Relaxed structures from a DFT study of the reaction Si2H6(g) → SiH3* + SiH3* (dissociative adsorption) at two bonded surface atoms (bare Ge and bare Ge) on otherwise H-covered Ge(110)

They can include metastable forms and reference structures, such as a clean host or a free molecule. Learned potentials proposed many of the starting structures, and made any amorphous part.

A slab (Ge60H28Si2), relaxed in r2SCAN+rVV10 with the first 24 atoms held:
90
Lattice="12.0007 0 0 0 11.3144 0 0 0 27.5" pbc="T T F"
H 0 0.889 6
H 4 0.889 6
H 8.001 0.889 6
H 2 3.354 6
H 6 3.354 6
H 10.001 3.354 6
H 0 6.546 6
H 4 6.546 6
H 8.001 6.546 6
H 2 9.011 6
H 6 9.011 6
H 10.001 9.011 6
Ge 0 0 7.257
Ge 4 0 7.257
Ge 8.001 0 7.257
Ge 2 4.243 7.257
Ge 6 4.243 7.257
Ge 10.001 4.243 7.257
Ge 0 5.657 7.257
Ge 4 5.657 7.257
Ge 8.001 5.657 7.257
Ge 2 9.9 7.257
Ge 6 9.9 7.257
Ge 10.001 9.9 7.257
Ge 4.005 1.413 9.236
Ge 7.993 1.412 9.24
Ge 11.997 1.413 9.237
Ge 1.999 2.817 9.226
Ge 5.999 2.832 9.237
Ge 9.997 2.826 9.237
Ge 0.001 7.077 9.233
Ge 4.001 7.071 9.244
Ge 8.001 7.073 9.237
Ge 2.003 8.485 9.236
Ge 6 8.483 9.236
Ge 10 8.488 9.237
Ge 0.007 0.001 11.231
Ge 5.996 4.243 11.229
Ge 9.996 4.247 11.223
Ge 2.007 4.256 11.202
Ge 7.995 5.661 11.229
Ge 11.999 5.662 11.224
Ge 2.006 9.897 11.231
Ge 5.993 9.876 11.242
Ge 9.997 9.909 11.227
Ge 4.007 11.309 11.224
Ge 7.988 11.313 11.238
Ge 4.004 5.67 11.252
Ge 4.032 1.414 13.212
Ge 7.987 1.425 13.226
Ge 11.995 1.424 13.224
Ge 2.022 2.808 13.193
Ge 9.997 2.829 13.211
Ge 6.003 2.865 13.242
Ge 7.992 7.059 13.233
Ge 11.996 7.104 13.199
Ge 5.968 8.445 13.236
Ge 2.018 8.483 13.225
Ge 9.977 8.491 13.214
Ge 3.964 6.991 13.321
Ge 2.195 4.559 14.891
Ge 5.916 4.321 15.201
Ge 10.01 4.256 15.18
Ge 0.018 5.639 15.16
Ge 7.989 5.617 15.198
Ge 2 9.921 15.196
Ge 5.997 9.9 15.192
Ge 9.992 9.917 15.186
Ge 4.007 11.299 15.186
Ge 7.99 11.298 15.19
Ge 11.995 11.298 15.187
Ge 4.073 5.953 15.632
H 4.026 0.892 16.434
H 11.974 0.881 16.443
H 2.001 3.122 16.365
H 6.028 3.365 16.415
H 10.045 3.36 16.434
H 0.074 6.531 16.417
H 8.032 6.535 16.438
H 10.003 9.023 16.441
H 7.986 0.867 16.453
H 1.997 9.035 16.456
H 5.994 9.03 16.463
Si 1.741 2.999 17.861
H 0.284 3.221 18.034
H 2.085 1.598 18.208
H 4.449 4.48 18.614
H 2.499 5.923 18.856
Si 3.031 4.552 19.041
H 2.936 4.18 20.477

A slab (Ge60H28Si2), relaxed in r2SCAN+rVV10 with the first 24 atoms held:
90
Lattice="12.0007 0 0 0 11.3144 0 0 0 27.5" pbc="T T F"
H 0 0.889 6
H 4 0.889 6
H 8.001 0.889 6
H 2 3.354 6
H 6 3.354 6
H 10.001 3.354 6
H 0 6.546 6
H 4 6.546 6
H 8.001 6.546 6
H 2 9.011 6
H 6 9.011 6
H 10.001 9.011 6
Ge 0 0 7.257
Ge 4 0 7.257
Ge 8.001 0 7.257
Ge 2 4.243 7.257
Ge 6 4.243 7.257
Ge 10.001 4.243 7.257
Ge 0 5.657 7.257
Ge 4 5.657 7.257
Ge 8.001 5.657 7.257
Ge 2 9.9 7.257
Ge 6 9.9 7.257
Ge 10.001 9.9 7.257
Ge 4.007 1.414 9.236
Ge 7.993 1.412 9.24
Ge 11.998 1.414 9.237
Ge 2.001 2.818 9.227
Ge 6 2.833 9.238
Ge 9.997 2.825 9.237
Ge 0.001 7.079 9.228
Ge 4.002 7.071 9.245
Ge 8.001 7.073 9.237
Ge 2.005 8.485 9.236
Ge 6.001 8.484 9.237
Ge 10 8.488 9.237
Ge 0.01 0.002 11.232
Ge 7.99 0 11.239
Ge 5.997 4.244 11.23
Ge 9.998 4.247 11.223
Ge 2.01 4.258 11.202
Ge -0.001 5.66 11.214
Ge 7.996 5.662 11.23
Ge 2.01 9.899 11.229
Ge 5.995 9.876 11.243
Ge 9.999 9.911 11.226
Ge 4.01 11.311 11.226
Ge 4.007 5.673 11.258
Ge 4.035 1.416 13.215
Ge 7.991 1.428 13.226
Ge 11.998 1.424 13.226
Ge 2.023 2.81 13.193
Ge 10.001 2.832 13.216
Ge 6.007 2.867 13.244
Ge 7.996 7.061 13.234
Ge 11.998 7.108 13.18
Ge 5.973 8.447 13.241
Ge 2.022 8.482 13.22
Ge 9.979 8.494 13.213
Ge 3.969 6.992 13.331
Ge 2.195 4.565 14.889
Ge 0.017 5.651 15.141
Ge 5.921 4.322 15.203
Ge 10.017 4.261 15.184
Ge 7.994 5.621 15.2
Ge 2 9.916 15.191
Ge 6.003 9.905 15.195
Ge 9.996 9.919 15.186
Ge -0.001 11.299 15.19
Ge 4.005 11.295 15.185
Ge 7.996 11.303 15.19
Ge 4.076 5.949 15.65
H 4.012 0.885 16.436
H 11.984 0.879 16.446
H 1.927 3.131 16.37
H 6.048 3.365 16.413
H 10.071 3.374 16.444
H 8.036 6.54 16.439
H 0.065 6.567 16.379
H 1.999 9.027 16.449
H 10.005 9.024 16.441
H 7.994 0.873 16.452
H 6.007 9.036 16.466
Si 2.297 3.136 17.85
H 3.772 3.267 17.906
H 1.876 1.804 18.354
H 1.686 6.198 18.474
H 11.727 4.774 18.689
Si 1.186 4.883 18.936
H 1.446 4.737 20.391
